Relaxed point defects in In2ZnGeN4 (Pmn21)

Each is one defect in a periodic cell, named by the atoms that it adds and removes. Nearby atoms may have rearranged, and its site needn't be the most stable one. Unless it was free, the lattice is the bulk crystal's, which may come from another functional.

One interstitial N atom (Ge8In16N33Zn8, charge -1), relaxed in r2SCAN+rVV10:
65
Lattice="6.7227 5.7976 -5.4442 6.7227 -5.7976 -5.4442 -6.7227 5.7976 -5.4442" pbc="T T T"
N 6.706 5.035 -14.309
In 5.045 3.902 -13.588
In 8.412 3.984 -13.59
N 6.737 0.959 -11.727
N 10.127 0.76 -11.58
N 3.374 6.574 -11.584
N 1.821 3.999 -11.509
N 4.954 3.942 -11.435
N 8.545 3.957 -11.438
N 1.813 9.74 -11.438
In 1.77 1.93 -10.926
In 5.016 1.861 -10.85
In 8.45 1.879 -10.891
Ge 3.386 4.85 -10.886
Zn 0.056 4.876 -10.878
Zn 6.743 4.855 -10.869
Zn 0.034 10.69 -10.905
In 1.715 7.678 -10.843
N 3.417 -0.979 -9.03
N 10.096 -0.949 -9.02
N 3.454 5.041 -9.042
N 6.756 -0.745 -8.862
N 0.803 2.213 -8.945
N 6.752 5.017 -8.852
N 0.038 5.129 -8.865
N 2.392 2.166 -8.846
N -1.811 1.795 -8.703
N 5.247 1.847 -8.72
N 8.317 1.856 -8.744
N -1.576 7.66 -8.737
N 1.595 7.702 -8.691
In 8.408 -1.919 -8.212
Ge 6.783 0.98 -8.151
In -1.557 3.873 -8.191
In 5.032 3.91 -8.19
In 8.435 3.913 -8.151
In 5.11 -1.881 -8.136
Zn 3.55 0.832 -8.127
Ge -0.225 0.95 -8.149
Zn 9.978 0.885 -8.148
In 1.763 4.089 -8.147
Ge 0.006 6.827 -8.147
Zn 3.418 6.814 -8.149
N -0.01 0.883 -6.293
N 6.764 0.932 -6.284
N -3.32 6.512 -6.191
N 3.422 0.713 -6.109
N 4.993 -1.865 -5.984
N -1.731 3.943 -6.021
N 1.797 3.975 -5.995
N 4.962 3.956 -6.022
In 1.721 1.866 -5.544
Ge -3.317 4.807 -5.458
In 5.111 -3.941 -5.405
Ge 3.412 -1.006 -5.405
In -1.677 1.881 -5.425
In 5.069 1.885 -5.447
Ge 3.394 4.827 -5.436
Zn 0.013 4.9 -5.448
N 3.425 -0.971 -3.55
N 1.616 1.811 -3.354
N -1.511 1.869 -3.283
Zn 3.393 0.886 -2.76
Ge 0.045 0.955 -2.737
N 0.064 0.925 -0.877

One interstitial N atom (Ge8In16N33Zn8, charge -3), loosely relaxed in r2SCAN+rVV10:
65
Lattice="6.7227 5.7976 -5.4442 6.7227 -5.7976 -5.4442 -6.7227 5.7976 -5.4442" pbc="T T T"
N 6.636 5.02 -14.349
In 5.026 3.839 -13.637
In 8.364 4.04 -13.619
Zn 3.362 6.641 -13.588
N 6.675 0.933 -11.732
N 3.362 6.425 -11.599
N 10.085 0.804 -11.52
N 1.697 3.96 -11.543
N 5.027 3.96 -11.541
N 8.509 3.968 -11.463
N 1.778 9.676 -11.432
In 8.37 1.891 -10.882
Zn 0.019 4.853 -10.878
Zn 6.705 4.852 -10.878
In 1.768 1.889 -10.781
In 4.956 1.888 -10.781
In 1.77 7.582 -10.805
Ge 3.362 4.618 -10.75
N 3.361 2.911 -9.678
N 10.085 -0.976 -9.062
N 3.362 -0.865 -9.049
N 3.362 5.332 -8.979
N 6.81 -0.776 -8.905
N 0.028 5.031 -8.841
N 6.696 5.031 -8.84
N -1.593 7.587 -8.822
N -1.687 1.831 -8.73
N 8.411 1.832 -8.729
N 1.513 7.758 -8.67
N 1.332 1.773 -8.613
N 5.39 1.775 -8.612
Zn 3.362 1.096 -8.304
In 1.814 3.905 -8.295
In 4.909 3.905 -8.295
In 8.419 -1.958 -8.194
In 5.083 -1.758 -8.175
Ge -0.019 6.775 -8.157
Ge -0.168 0.919 -8.112
Ge 6.89 0.92 -8.113
In -1.644 3.897 -8.149
In 8.369 3.897 -8.149
Zn 3.362 6.976 -8.058
N 6.772 -4.865 -6.287
N 3.362 0.751 -6.198
N -0.078 0.891 -6.239
N 6.802 0.892 -6.239
N -3.361 6.46 -6.241
N 1.798 3.962 -6.085
N 4.925 3.962 -6.085
N 4.938 -1.828 -6.019
N -1.777 3.877 -5.988
In 1.662 1.877 -5.559
In 5.061 1.877 -5.559
Ge 3.362 -0.966 -5.451
Ge -3.36 4.789 -5.481
Ge 3.362 4.825 -5.479
Zn 0.014 4.867 -5.491
Zn 6.709 4.867 -5.49
In 5.076 -3.906 -5.439
In -1.769 1.783 -5.36
N 3.362 -0.983 -3.587
N 1.594 1.788 -3.378
N -1.511 1.96 -3.225
Zn 3.362 0.881 -2.78
Ge 0.02 0.977 -2.713

One interstitial N atom (Ge8In16N33Zn8, charge +2, atomic moments summing to 0.7 μB), loosely relaxed in r2SCAN+rVV10:
65
Lattice="6.7227 5.7976 -5.4442 6.7227 -5.7976 -5.4442 -6.7227 5.7976 -5.4442" pbc="T T T"
N 6.65 5.001 -14.335
In 4.975 3.858 -13.602
In 8.362 3.929 -13.61
N 3.329 6.55 -11.609
N 4.907 3.943 -11.458
N 1.748 3.974 -11.501
N 8.476 3.951 -11.465
N 1.75 9.755 -11.453
In 1.678 1.885 -11.293
In 5.014 1.872 -10.887
In 8.385 1.873 -10.909
Ge 3.332 4.826 -10.921
Zn 6.699 4.844 -10.904
In 1.665 7.677 -10.891
N 3.375 4.918 -9.054
N 3.344 -0.938 -9.021
N 10.068 -0.917 -9.023
N 1.222 1.721 -9.034
N 6.68 -0.741 -8.877
N 6.695 5.017 -8.905
N -0.052 5.069 -8.891
N -1.719 1.848 -8.762
N 8.295 1.85 -8.755
N -1.628 7.63 -8.759
N 5.196 1.849 -8.745
N 1.544 7.648 -8.736
N 2.172 2.08 -8.388
In 5.053 -1.916 -8.168
In 8.352 -1.857 -8.25
Zn 9.98 0.916 -8.176
Ge 6.756 0.978 -8.164
In -1.702 3.926 -8.166
In 5.029 3.914 -8.181
In 8.365 3.916 -8.169
Ge -0.056 6.814 -8.178
Zn 3.367 6.789 -8.2
Zn 3.739 0.729 -8.071
Ge -0.354 0.829 -8.114
In 1.689 4.37 -8.008
N -0.05 0.92 -6.32
N 6.71 0.921 -6.304
N -0.029 6.72 -6.317
N -3.353 6.529 -6.175
N 3.32 6.532 -6.181
N 3.362 0.722 -6.133
N 4.921 -1.86 -6.015
N 4.911 3.943 -6.031
N -1.813 3.957 -6.017
N 1.743 3.967 -5.954
In 4.986 -3.935 -5.485
Zn 6.696 -0.923 -5.476
In -1.747 1.891 -5.458
In 1.677 1.858 -5.49
In 5.031 1.883 -5.458
Zn 6.692 4.861 -5.49
Ge 3.337 -1.01 -5.437
Ge -3.395 4.813 -5.45
Ge 3.366 4.826 -5.431
Zn -0.078 4.898 -5.434
N 3.334 -0.945 -3.582
N -1.609 1.841 -3.324
N 1.544 1.829 -3.305
Ge -0.053 0.939 -2.784
Zn 3.354 0.888 -2.787
N -0.072 0.888 -0.915

One interstitial N atom (Ge8In16N33Zn8, charge -2, atomic moments summing to 0.8 μB), relaxed in r2SCAN+rVV10:
65
Lattice="6.7227 5.7976 -5.4442 6.7227 -5.7976 -5.4442 -6.7227 5.7976 -5.4442" pbc="T T T"
N 6.653 5.002 -14.347
In 5.029 3.84 -13.65
In 8.372 4.005 -13.615
Zn 3.361 6.651 -13.606
N 6.687 0.936 -11.737
N 3.362 6.463 -11.609
N 10.085 0.789 -11.535
N 1.711 3.967 -11.548
N 5.013 3.967 -11.548
N 8.509 3.963 -11.457
N 1.786 9.71 -11.439
In 8.381 1.886 -10.881
Zn 0.016 4.86 -10.887
Zn 6.708 4.86 -10.887
In 1.735 1.917 -10.788
In 4.989 1.917 -10.788
Ge 3.362 4.676 -10.828
In 1.753 7.616 -10.84
N 3.361 3.023 -9.595
N 10.085 -0.973 -9.062
N 3.362 -0.879 -9.033
N 3.361 5.26 -9.017
N 6.793 -0.795 -8.902
N 0.025 5.025 -8.849
N 6.699 5.025 -8.849
N -1.587 7.581 -8.805
N -1.665 1.826 -8.73
N 8.388 1.826 -8.729
N 1.545 7.715 -8.69
N 1.372 1.753 -8.637
N 5.351 1.753 -8.637
Zn 3.362 1.052 -8.256
In 1.763 3.888 -8.261
In 4.961 3.889 -8.262
In 8.417 -1.958 -8.206
In 5.075 -1.793 -8.171
In -1.651 3.896 -8.155
In 8.375 3.896 -8.155
Ge -0.008 6.766 -8.16
Ge -0.142 0.905 -8.126
Ge 6.866 0.906 -8.126
Zn 3.362 6.932 -8.065
N 6.759 -4.862 -6.292
N -0.066 0.899 -6.255
N 6.789 0.899 -6.255
N 3.362 0.749 -6.181
N -3.36 6.526 -6.178
N 1.796 3.954 -6.076
N 4.928 3.955 -6.076
N 4.938 -1.834 -6.013
N -1.785 3.913 -5.995
In 1.667 1.869 -5.534
In 5.057 1.869 -5.534
Ge -3.361 4.819 -5.46
Ge 3.362 4.819 -5.477
Zn 0.01 4.873 -5.486
Zn 6.713 4.873 -5.486
In 5.065 -3.912 -5.436
Ge 3.362 -0.97 -5.443
In -1.752 1.819 -5.396
N 3.362 -0.969 -3.576
N 1.588 1.783 -3.361
N -1.544 1.918 -3.247
Zn 3.362 0.888 -2.746
Ge 0.009 0.968 -2.716

One interstitial Zn atom (Ge8In16N32Zn9, charge +2), loosely relaxed in r2SCAN+rVV10:
65
Lattice="6.7227 5.7976 -5.4442 6.7227 -5.7976 -5.4442 -6.7227 5.7976 -5.4442" pbc="T T T"
N 6.738 5.002 -14.32
In 5.066 3.891 -13.659
In 8.406 3.878 -13.629
Zn 3.365 6.698 -13.597
N 6.732 0.912 -11.701
N 3.381 0.79 -11.58
N 5.042 3.899 -11.498
N 8.506 3.915 -11.47
N 3.339 6.527 -11.534
N 1.78 9.893 -11.537
N 1.808 3.985 -11.422
In 1.686 7.889 -11.111
Ge 3.51 4.735 -10.969
In 1.686 1.876 -10.892
Zn 6.759 4.879 -10.915
In 5.048 1.853 -10.841
In 8.422 1.858 -10.848
Zn 1.661 5.749 -9.775
N 3.355 -0.953 -9.043
N 10.084 -0.932 -8.988
N 3.326 4.817 -9.045
N 6.719 -0.758 -8.853
N 6.684 5.057 -8.891
N 0.043 5.023 -8.827
N 1.544 7.566 -8.817
N -1.579 1.808 -8.715
N 1.577 1.77 -8.746
N 5.135 1.843 -8.694
N 8.301 1.854 -8.678
N -1.614 7.615 -8.732
In 8.384 3.976 -8.252
In 5.043 -1.898 -8.209
In 8.386 -1.885 -8.164
Ge 0 0.924 -8.161
Zn 3.36 0.875 -8.173
Ge 6.714 0.964 -8.158
In -1.68 3.879 -8.177
Zn -3.371 6.702 -8.154
In 5.064 3.914 -8.131
Zn 3.471 6.722 -8.099
Ge -0.08 6.788 -8.093
In 1.684 3.732 -8.013
N 6.712 -4.855 -6.294
N 0.002 0.919 -6.298
N 6.74 0.906 -6.273
N 3.361 0.73 -6.156
N 4.887 -1.91 -6.052
N 3.347 6.517 -6.124
N 4.938 3.937 -5.984
N -1.781 3.952 -6.026
N 1.78 3.906 -5.919
Zn 6.546 -0.998 -5.579
Ge 3.35 -0.995 -5.466
In -1.683 1.873 -5.452
Ge -3.338 4.861 -5.46
Zn 6.703 4.912 -5.451
In 5.019 -3.961 -5.42
In 1.694 1.812 -5.386
In 5.019 1.853 -5.444
Ge 3.361 4.799 -5.405
Zn -0.003 4.855 -5.433
N 3.392 -0.925 -3.603
N -1.574 1.834 -3.301
N 1.58 1.831 -3.246
Ge -0.005 0.975 -2.709

One interstitial Ge atom (Ge9In16N32Zn8, charge +4), loosely relaxed in r2SCAN+rVV10:
65
Lattice="6.7227 5.7976 -5.4442 6.7227 -5.7976 -5.4442 -6.7227 5.7976 -5.4442" pbc="T T T"
N 6.774 5.057 -14.365
In 5.174 3.908 -13.564
In 8.429 3.946 -13.639
Zn 3.371 6.755 -13.593
N 3.387 6.54 -11.572
N 8.512 3.938 -11.491
N 1.806 9.743 -11.501
N 4.996 3.893 -11.424
N 1.789 3.853 -11.315
In 1.728 1.582 -11.189
Ge 3.463 4.822 -10.979
In 5.082 1.816 -10.885
Zn 6.764 4.874 -10.928
In 1.724 7.692 -10.929
In 8.423 1.931 -10.837
Ge 1.563 3.71 -9.399
N 3.374 -0.909 -9.078
N 3.159 4.711 -9.03
N 1.546 1.918 -8.946
N 6.658 4.998 -8.917
N 10.178 -0.929 -8.82
N -1.59 1.827 -8.785
N 0.173 4.921 -8.828
N -1.588 7.637 -8.795
N 1.612 7.626 -8.757
N 6.704 -0.762 -8.744
N 5.168 1.837 -8.746
N 8.32 1.837 -8.716
In 8.395 -1.937 -8.307
Zn 3.46 6.835 -8.283
Ge -0.028 6.859 -8.279
In 5.005 -1.905 -8.189
Zn 3.393 0.927 -8.238
Ge -0.007 0.987 -8.241
In -1.658 3.879 -8.199
In 5.002 3.889 -8.161
In 8.384 3.938 -8.206
Ge 6.74 0.996 -8.148
In 1.707 5.157 -7.182
N 0.047 0.902 -6.385
N 0.095 6.624 -6.386
N 6.747 0.951 -6.285
N 3.369 0.716 -6.222
N 3.294 6.426 -6.155
N -3.221 6.463 -6.236
N -1.75 3.905 -6.051
N 4.913 -1.906 -6.041
N 4.975 3.924 -5.998
Zn 6.58 -0.897 -5.725
N 1.84 3.917 -5.567
In 5.016 -3.966 -5.482
Ge 3.357 -0.996 -5.481
In -1.624 1.849 -5.523
In 1.714 1.802 -5.47
In 5.007 1.856 -5.51
Ge -3.328 4.758 -5.49
Zn 6.75 4.809 -5.48
Zn -0.188 4.839 -5.249
Ge 3.52 4.76 -5.209
N 3.395 -0.96 -3.622
N -1.563 1.835 -3.366
N 1.585 1.768 -3.262
Ge -0.029 0.918 -2.779
Zn 3.397 0.862 -2.803
N -0.087 0.836 -0.923

One interstitial Ge atom (Ge9In16N32Zn8, charge +2), loosely relaxed in r2SCAN+rVV10:
65
Lattice="6.7227 5.7976 -5.4442 6.7227 -5.7976 -5.4442 -6.7227 5.7976 -5.4442" pbc="T T T"
N 6.721 5.019 -14.331
In 5.053 3.932 -13.594
In 8.391 3.915 -13.613
N 3.556 6.469 -11.806
In 1.803 7.678 -11.641
N 1.768 9.773 -11.555
N 6.594 0.878 -11.497
N 1.789 3.937 -11.454
N 10.121 0.732 -11.438
N 4.972 3.91 -11.434
N 8.516 3.961 -11.43
Ge 3.408 4.799 -11.004
In 1.671 1.847 -10.924
In 8.395 1.87 -10.923
Zn 6.73 4.878 -10.931
In 4.89 1.876 -10.809
Ge 1.68 6.282 -9.518
N 3.338 -0.956 -9.058
N 3.241 4.989 -9.064
N 10.074 -0.991 -9.018
N 6.695 -0.779 -8.884
N 6.654 5.077 -8.914
N 1.595 1.79 -8.774
N -1.5 1.875 -8.751
N 0.121 5.167 -8.814
N 5.042 1.886 -8.707
N 8.27 1.863 -8.684
N -1.617 7.655 -8.697
Zn 10.201 0.878 -8.365
Ge 6.617 0.966 -8.265
In 8.376 4.024 -8.314
In 5.027 -1.871 -8.188
In 8.366 -1.877 -8.173
Ge 0.029 0.943 -8.168
Zn 3.337 0.872 -8.157
In -1.651 3.921 -8.186
In 5.031 3.95 -8.161
In 1.685 3.763 -8.082
N 1.545 7.571 -8.148
Ge -0.2 6.82 -7.86
Zn 3.639 6.768 -7.905
N 6.656 0.889 -6.412
N 0.046 0.918 -6.312
N -3.399 6.519 -6.173
N 3.392 0.751 -6.145
N 4.941 -1.862 -6.029
N -1.797 3.922 -6.045
N 1.783 3.924 -5.982
N 4.938 3.93 -6.019
Zn 6.68 -0.945 -5.583
Ge 3.378 -0.972 -5.461
In -1.654 1.856 -5.476
Ge -3.374 4.796 -5.482
Zn 6.72 4.849 -5.472
In 5.089 -3.908 -5.424
In 1.722 1.835 -5.419
In 5.071 1.862 -5.435
Zn -0.022 4.785 -5.423
Ge 3.372 4.769 -5.416
N 3.422 -0.9 -3.598
N 1.576 1.845 -3.281
N -1.558 1.865 -3.317
Zn 3.331 0.93 -2.729
Ge 0.008 0.988 -2.733
N -0.012 0.895 -0.879

One interstitial Ge atom (Ge9In16N32Zn8, charge +3, atomic moments summing to 0.8 μB), loosely relaxed in r2SCAN+rVV10:
65
Lattice="6.7227 5.7976 -5.4442 6.7227 -5.7976 -5.4442 -6.7227 5.7976 -5.4442" pbc="T T T"
N 6.727 5.007 -14.329
In 5.059 3.918 -13.623
In 8.408 3.914 -13.64
N 3.47 6.507 -11.664
N 6.67 0.918 -11.563
In 1.767 7.778 -11.581
N 1.774 9.841 -11.552
N 10.084 0.741 -11.478
N 1.793 3.938 -11.466
N 4.994 3.909 -11.46
N 8.518 3.937 -11.462
Ge 3.434 4.755 -11.015
In 1.675 1.845 -10.924
Zn 6.74 4.878 -10.939
In 4.952 1.872 -10.818
In 8.413 1.886 -10.837
Ge 1.665 6.059 -9.583
N 3.357 -0.95 -9.061
N 3.217 4.947 -9.069
N 10.079 -0.953 -8.996
N 6.702 -0.753 -8.872
N 6.641 5.085 -8.921
N 1.587 1.77 -8.776
N 0.132 5.124 -8.803
N -1.529 1.847 -8.733
N 5.074 1.887 -8.699
N -1.624 7.642 -8.705
N 8.282 1.885 -8.623
N 1.537 7.56 -8.473
Zn 10.173 0.891 -8.277
In 8.373 4.065 -8.302
In 5.036 -1.872 -8.193
In 8.37 -1.883 -8.193
Ge 0.019 0.929 -8.168
Zn 3.347 0.872 -8.171
Ge 6.639 0.973 -8.218
In -1.667 3.902 -8.196
In 5.045 3.949 -8.139
In 1.686 3.702 -8.013
Ge -0.166 6.835 -7.927
Zn 3.604 6.779 -7.946
N 0.03 0.917 -6.312
N 6.679 0.904 -6.34
N 3.384 0.743 -6.16
N -3.367 6.55 -6.161
N -1.78 3.946 -6.055
N 4.934 -1.88 -6.035
N 4.925 3.944 -6.003
N 1.776 3.914 -5.93
Zn 6.649 -0.985 -5.617
Ge 3.377 -0.979 -5.477
In -1.642 1.882 -5.463
Ge -3.35 4.828 -5.478
Zn 6.709 4.875 -5.462
In 5.064 -3.93 -5.418
In 1.715 1.81 -5.4
In 5.037 1.87 -5.429
Zn -0.017 4.826 -5.425
Ge 3.359 4.792 -5.402
N 3.42 -0.899 -3.615
N 1.576 1.834 -3.267
N -1.564 1.868 -3.313
Zn 3.337 0.927 -2.719
Ge -0.004 0.994 -2.724
N -0.019 0.909 -0.87

One interstitial In atom (Ge8In17N32Zn8, charge +3), loosely relaxed in r2SCAN+rVV10:
65
Lattice="6.7227 5.7976 -5.4442 6.7227 -5.7976 -5.4442 -6.7227 5.7976 -5.4442" pbc="T T T"
N 6.76 5.01 -14.327
In 5.091 3.89 -13.679
In 8.404 3.855 -13.628
Zn 3.371 6.678 -13.577
N 3.429 0.807 -11.577
N 1.79 10.001 -11.568
N 2.08 3.889 -11.483
N 5.22 3.853 -11.518
N 8.435 3.884 -11.472
N 3.327 6.493 -11.51
In 1.718 8.051 -11.086
Ge 3.727 4.672 -10.964
In 1.718 1.862 -10.881
Zn 6.801 4.914 -10.896
In 5.106 1.823 -10.82
In 8.427 1.836 -10.817
In 1.527 5.563 -10.252
N 3.344 4.815 -9.062
N 3.349 -0.955 -9.034
N 10.101 -0.935 -8.993
N 6.676 5.073 -8.883
N 1.564 7.516 -8.873
N 6.742 -0.772 -8.821
N -0.009 5.009 -8.833
N -1.583 1.793 -8.711
N 1.581 1.784 -8.738
N 5.16 1.825 -8.656
N -1.594 7.607 -8.736
N 8.31 1.854 -8.626
In 8.374 3.994 -8.268
In 5.049 -1.908 -8.227
In 8.416 -1.904 -8.156
Ge 0.008 0.928 -8.158
Zn 3.357 0.873 -8.168
Zn -3.363 6.704 -8.151
Ge 6.733 0.942 -8.125
In -1.726 3.834 -8.118
In 5.076 3.912 -8.121
Zn 3.437 6.701 -8.133
Ge -0.052 6.788 -8.096
In 1.708 3.742 -8.005
N 6.722 -4.811 -6.288
N -0.005 0.935 -6.297
N 0.045 6.671 -6.267
N 6.758 0.903 -6.204
N 4.715 -1.971 -6.107
N 3.355 0.726 -6.147
N 3.342 6.523 -6.141
N -1.775 3.945 -5.989
N 4.951 3.973 -5.984
N 1.792 3.912 -5.921
Ge 3.228 -1.009 -5.477
In 5.01 -3.974 -5.414
In 1.682 1.829 -5.385
In -1.685 1.865 -5.426
In 4.973 1.93 -5.437
Zn 0.016 4.839 -5.414
Ge 3.363 4.82 -5.406
Ge -3.312 4.898 -5.444
Zn 6.704 4.966 -5.447
Zn 5.897 -0.766 -5.326
N 3.396 -0.926 -3.616
N -1.582 1.826 -3.291
N 1.587 1.821 -3.251
Ge -0.004 0.99 -2.702

One interstitial In atom (Ge8In17N32Zn8, charge +1), loosely relaxed in r2SCAN+rVV10:
65
Lattice="6.7227 5.7976 -5.4442 6.7227 -5.7976 -5.4442 -6.7227 5.7976 -5.4442" pbc="T T T"
N 6.706 4.996 -14.302
In 5.006 3.862 -13.672
In 8.274 3.668 -13.616
Zn 3.431 6.638 -13.601
N 3.378 0.752 -11.567
N 3.378 6.537 -11.589
N 8.488 3.89 -11.474
N 1.778 3.964 -11.46
N 4.929 3.968 -11.534
N 1.749 9.744 -11.512
In 5.097 1.9 -11.005
Zn 6.711 4.864 -10.969
In 1.692 7.66 -10.977
In 8.415 1.814 -10.864
In 1.684 1.88 -10.923
Ge 3.371 4.813 -10.912
Zn 0.03 10.675 -10.879
N 10.089 -0.955 -9.079
N 3.244 -1.094 -9.041
N 5.878 2.356 -9.04
N 3.388 4.861 -9.037
N 6.924 5.257 -8.995
N 6.689 -0.685 -8.911
N -0.044 4.971 -8.918
N -1.698 1.836 -8.797
N 1.313 1.816 -8.809
N 1.562 7.5 -8.837
N -1.584 7.585 -8.775
N 8.534 1.79 -8.717
In 5.03 -1.809 -8.172
In 8.382 -1.783 -8.174
Ge -0.206 0.951 -8.193
Ge 6.898 1.038 -8.224
In 3.936 2.138 -8.235
In -1.705 3.875 -8.162
In 1.622 3.916 -8.192
In 8.385 3.877 -8.235
Ge -0.016 6.684 -8.226
Zn 3.351 6.728 -8.209
In 5.283 4.41 -8.143
Zn 2.431 0.328 -7.991
N 6.702 0.916 -6.366
N 0.03 6.69 -6.376
N -0.034 0.932 -6.332
N 3.363 6.525 -6.207
N 3.266 0.673 -6.135
N 4.942 3.937 -6.055
N 4.927 -1.852 -6.028
N -1.81 3.944 -6.004
N 1.751 3.954 -6.037
In 5.019 -3.932 -5.503
Zn 6.706 -0.932 -5.492
In 5.02 1.828 -5.457
Ge -3.401 4.8 -5.468
Ge 3.342 4.81 -5.488
Zn -0.029 4.876 -5.484
Ge 3.342 -1.052 -5.412
In -1.706 1.876 -5.416
In 1.641 1.9 -5.423
N 3.362 -0.94 -3.566
N -1.551 1.894 -3.271
N 1.661 1.962 -3.275
Zn 3.356 0.899 -2.73
Ge 0.091 1.119 -2.739
N 0.001 0.91 -0.889

One interstitial In atom (Ge8In17N32Zn8, charge +2, atomic moments summing to 0.8 μB), loosely relaxed in r2SCAN+rVV10:
65
Lattice="6.7227 5.7976 -5.4442 6.7227 -5.7976 -5.4442 -6.7227 5.7976 -5.4442" pbc="T T T"
N 6.778 5.037 -14.306
In 8.291 3.595 -13.66
In 5.042 3.936 -13.648
N 3.371 0.738 -11.571
N 3.391 6.532 -11.626
N 8.514 3.914 -11.521
N 1.788 3.969 -11.464
N 4.959 3.97 -11.51
N 1.761 9.728 -11.506
In 1.695 1.889 -10.951
In 5.062 1.895 -10.986
Zn 6.745 4.88 -10.996
In 1.706 7.637 -10.998
In 8.425 1.83 -10.886
Ge 3.384 4.813 -10.923
Zn 0.036 10.673 -10.899
N 3.272 -1.138 -9.055
N 10.108 -0.926 -9.083
N 3.4 4.827 -9.046
N 6.934 5.222 -9.006
N 6.704 -0.704 -8.906
N 5.531 2.169 -8.911
N -0.092 5.006 -8.933
N 1.566 7.439 -8.851
N -1.647 1.847 -8.807
N 1.462 1.859 -8.79
N 8.415 1.833 -8.739
N -1.584 7.641 -8.718
In 5.059 -1.847 -8.194
In 8.404 -1.779 -8.176
Zn 10.116 0.893 -8.202
Ge -0.139 0.995 -8.194
Ge 6.815 1.016 -8.209
In -1.72 3.888 -8.17
In 8.429 3.914 -8.218
In 1.581 4.038 -8.197
In 5.298 4.31 -8.216
Ge -0.036 6.702 -8.199
Zn 3.387 6.703 -8.214
Zn 2.379 0.191 -8.01
In 3.699 2.192 -7.914
N 6.7 0.908 -6.352
N -0.002 0.952 -6.341
N 0.022 6.705 -6.349
N 3.289 0.726 -6.178
N 3.369 6.535 -6.209
N 4.946 -1.851 -6.051
N 4.934 3.916 -6.086
N -1.798 3.94 -6.018
N 1.764 3.964 -6.044
In 5.031 -3.929 -5.517
Ge 3.371 -1.037 -5.459
Zn 6.714 -0.938 -5.505
Ge -3.388 4.79 -5.474
Ge 3.357 4.821 -5.492
Zn -0.03 4.883 -5.473
In 5.086 1.84 -5.377
In -1.7 1.87 -5.439
In 1.633 1.918 -5.387
N 3.375 -0.902 -3.614
N -1.547 1.86 -3.292
N 1.652 1.953 -3.26
Zn 3.356 0.915 -2.723
Ge 0.084 1.087 -2.74
N 0.01 0.905 -0.887

N in place of one Zn atom (Ge8In16N33Zn7, charge +1), loosely relaxed in r2SCAN+rVV10:
64
Lattice="6.7227 5.7976 -5.4442 6.7227 -5.7976 -5.4442 -6.7227 5.7976 -5.4442" pbc="T T T"
N 6.725 5.049 -14.318
In 5.037 3.987 -13.566
In 8.414 3.988 -13.568
N 3.38 6.535 -11.594
N 2.032 3.823 -11.517
N 1.787 9.728 -11.456
N 5.039 3.949 -11.404
N 8.413 3.948 -11.405
In 1.689 1.862 -10.904
In 5.04 1.861 -10.889
In 8.412 1.86 -10.89
Ge 3.431 4.794 -10.891
Zn 6.728 4.895 -10.863
Zn 0.003 10.672 -10.889
In 1.797 7.7 -10.818
N 0.005 5.298 -10.685
N 0.004 5.318 -9.323
N 3.386 -0.931 -9.046
N 10.065 -0.932 -9.044
N 3.365 4.888 -9.015
N 6.725 -0.816 -8.86
N 6.726 5.034 -8.843
N -1.568 1.843 -8.741
N 1.574 1.842 -8.743
N -1.622 7.709 -8.69
N 1.629 7.71 -8.69
N 5.179 1.801 -8.647
N 8.272 1.8 -8.647
In -1.679 3.908 -8.254
In 1.685 3.906 -8.252
Zn 3.368 0.897 -8.173
Zn 10.084 0.897 -8.173
Ge 0.003 0.971 -8.169
In 5.063 3.913 -8.162
In 8.389 3.912 -8.161
Ge 0.004 6.942 -8.208
In 5.042 -1.911 -8.126
In 8.408 -1.909 -8.125
Ge 6.725 0.868 -8.146
Zn 3.403 6.727 -8.142
N 0.004 6.678 -6.361
N 0.004 0.923 -6.31
N 4.695 -1.977 -6.074
N 3.349 0.737 -6.15
N -1.751 3.956 -6.085
N 1.758 3.956 -6.084
N -3.347 6.531 -6.135
N 3.354 6.53 -6.134
N 4.942 3.931 -6.011
N 6.726 0.683 -5.916
In 5.039 -3.936 -5.459
In -1.665 1.885 -5.462
In 1.672 1.885 -5.461
Ge -3.339 4.812 -5.46
Ge 3.345 4.812 -5.459
Zn 0.004 4.852 -5.469
Ge 3.298 -1.004 -5.447
In 4.932 1.902 -5.375
N 3.363 -0.91 -3.571
N -1.571 1.829 -3.313
N 1.576 1.829 -3.312
Zn 3.325 0.929 -2.699
Ge 0.003 0.969 -2.727
N 0.003 0.908 -0.861

N in place of one Zn atom (Ge8In16N33Zn7, charge +3), loosely relaxed in r2SCAN+rVV10:
64
Lattice="6.7227 5.7976 -5.4442 6.7227 -5.7976 -5.4442 -6.7227 5.7976 -5.4442" pbc="T T T"
N 6.725 5.032 -14.327
In 5.034 3.993 -13.592
In 8.416 3.99 -13.596
N 6.726 0.932 -11.705
N 3.373 6.538 -11.611
N 1.902 3.889 -11.469
N 1.78 9.736 -11.469
N 4.998 3.964 -11.44
N 8.462 3.963 -11.444
In 1.671 1.874 -10.929
In 4.96 1.904 -10.924
In 8.49 1.905 -10.92
Ge 3.387 4.795 -10.904
Zn 6.731 4.881 -10.904
In 1.858 7.735 -10.835
N -0.025 5.496 -10.3
N -0.013 5.108 -9.168
N 3.395 -0.95 -9.042
N 10.058 -0.947 -9.046
N 3.364 4.891 -9.028
N 6.727 -0.807 -8.91
N 6.727 5.06 -8.89
N -1.574 1.798 -8.771
N 1.579 1.795 -8.771
N 5.143 1.843 -8.698
N 8.307 1.843 -8.693
N -1.597 7.668 -8.709
N 1.6 7.662 -8.712
Ge 6.725 0.947 -8.544
Zn 3.357 0.868 -8.189
Zn 10.099 0.869 -8.19
Ge 0.002 0.959 -8.177
In -1.806 3.793 -8.183
In 1.818 3.789 -8.187
In 5.086 3.955 -8.18
In 8.367 3.955 -8.176
Zn 3.417 6.709 -8.153
In 5.058 -1.89 -8.111
In 8.398 -1.89 -8.113
Ge 0.002 7.047 -8.054
N 0.003 0.916 -6.322
N 3.357 0.743 -6.165
N -3.369 6.524 -6.151
N 3.376 6.531 -6.151
N -1.764 3.939 -6.062
N 1.773 3.94 -6.065
N 4.841 -1.896 -6.017
N 4.951 3.944 -6.028
N 6.722 0.454 -5.765
In 5.062 -3.92 -5.484
Ge 3.345 -0.999 -5.456
Ge -3.339 4.815 -5.452
Zn 0.004 4.804 -5.523
Ge 3.347 4.82 -5.456
In -1.653 1.86 -5.439
In 1.658 1.86 -5.44
In 4.867 1.947 -5.388
Zn 6.727 4.89 -5.449
N 3.365 -0.908 -3.58
N -1.575 1.848 -3.299
N 1.581 1.849 -3.3
Zn 3.31 0.911 -2.707
Ge 0.004 0.985 -2.733
N 0.004 0.895 -0.877
